Relaxed structures: Fm-3m K2Te(111) on P-3m1 MgBe2N2(0001)

1 cell of K2Te(111) on 4 of MgBe2N2(0001), with [01-1] along [11-20]; the film is strained by +2.2% and +2.2% in the plane and −1.5% along its normal. The learned potential PET-MAD placed the film on the substrate, for up to three pairs of terminations. DFT then relaxed up to 6 Å on each side of the interface, with the rest of the substrate held and the rest of the film rigid, and the same atoms of each slab alone.

The interface (32 Be, 8 K, 16 Mg, 32 N and 4 Te atoms), relaxed in r2SCAN+rVV10:
92
Lattice="5.8744 0 0 -2.9372 5.0874 0 0 0 50.4" pbc="T T F"
Be 1.471 0.849 6.801
Be 4.408 0.849 6.801
Be 0.003 3.392 6.801
Be 2.94 3.392 6.801
N 0.002 1.696 7.148
N 2.939 1.696 7.148
N -1.466 4.24 7.148
N 1.471 4.24 7.148
Mg 0.005 0.002 8.595
Mg 2.943 0.002 8.595
Mg -1.463 2.545 8.595
Mg 1.474 2.545 8.595
N 1.473 0.849 9.997
N 4.41 0.849 9.997
N 0.004 3.393 9.997
N 2.941 3.393 9.997
Be 0.003 1.697 10.468
Be 2.94 1.697 10.468
Be -1.466 4.241 10.468
Be 1.471 4.241 10.468
Be 1.469 0.848 11.76
Be 4.406 0.848 11.76
Be 0 3.392 11.76
Be 2.937 3.392 11.76
N 0 1.696 12.239
N 2.937 1.696 12.239
N -1.469 4.239 12.239
N 1.469 4.239 12.239
Mg 0 0 13.636
Mg 2.937 0 13.636
Mg -1.469 2.544 13.636
Mg 1.469 2.544 13.636
N 1.469 0.848 15.033
N 4.406 0.848 15.033
N 0 3.392 15.033
N 2.937 3.392 15.033
Be 0 1.696 15.512
Be 2.937 1.696 15.512
Be -1.469 4.239 15.512
Be 1.469 4.239 15.512
Be 1.469 0.848 16.813
Be 4.406 0.848 16.813
Be 0 3.392 16.813
Be 2.937 3.392 16.813
N 0 1.696 17.293
N 2.937 1.696 17.293
N -1.469 4.239 17.293
N 1.469 4.239 17.293
Mg 0 0 18.689
Mg 2.937 0 18.689
Mg -1.469 2.544 18.689
Mg 1.469 2.544 18.689
N 1.469 0.848 20.086
N 4.406 0.848 20.086
N 0 3.392 20.086
N 2.937 3.392 20.086
Be 0 1.696 20.565
Be 2.937 1.696 20.565
Be -1.469 4.239 20.565
Be 1.469 4.239 20.565
Be 1.467 0.847 21.859
Be 4.408 0.847 21.859
Be 0 3.392 21.867
Be 2.937 3.394 21.859
N 0 1.695 22.336
N 2.937 1.696 22.338
N -1.469 4.24 22.336
N 1.469 4.24 22.336
Mg 0 0 23.734
Mg 2.937 0.021 23.746
Mg 1.486 2.534 23.745
Mg 4.388 2.534 23.746
N 1.458 0.843 25.199
N 4.416 0.843 25.199
N 0 3.392 25.169
N 2.937 3.404 25.197
Be 0 1.708 25.5
Be -1.459 4.234 25.501
Be 1.459 4.234 25.501
Be 2.937 1.697 25.668
K -0.004 0.017 28.075
Te 2.933 1.713 28.853
K -0.005 3.409 29.957
K 2.933 1.713 32.329
Te -0.004 3.409 33.459
K -0.004 0.017 34.59
K -0.004 3.409 36.954
Te -0.004 0.017 38.085
K 2.933 1.713 39.215
K -0.008 0.029 41.562
Te 2.932 1.712 42.74
K -0.008 3.409 43.78

The strained slab of Fm-3m K2Te(111) alone (8 K and 4 Te atoms), relaxed in r2SCAN+rVV10:
12
Lattice="5.8744 0 0 -2.9372 5.0874 0 0 0 30.24" pbc="T T F"
K -0.016 0.029 7.141
Te 2.921 1.721 8.145
K -0.013 3.416 9.311
K 2.932 1.714 11.649
Te -0.005 3.409 12.779
K -0.005 0.018 13.909
K -0.005 3.41 16.274
Te -0.005 0.018 17.404
K 2.932 1.714 18.535
K -0.009 0.029 20.882
Te 2.931 1.713 22.06
K -0.009 3.409 23.099
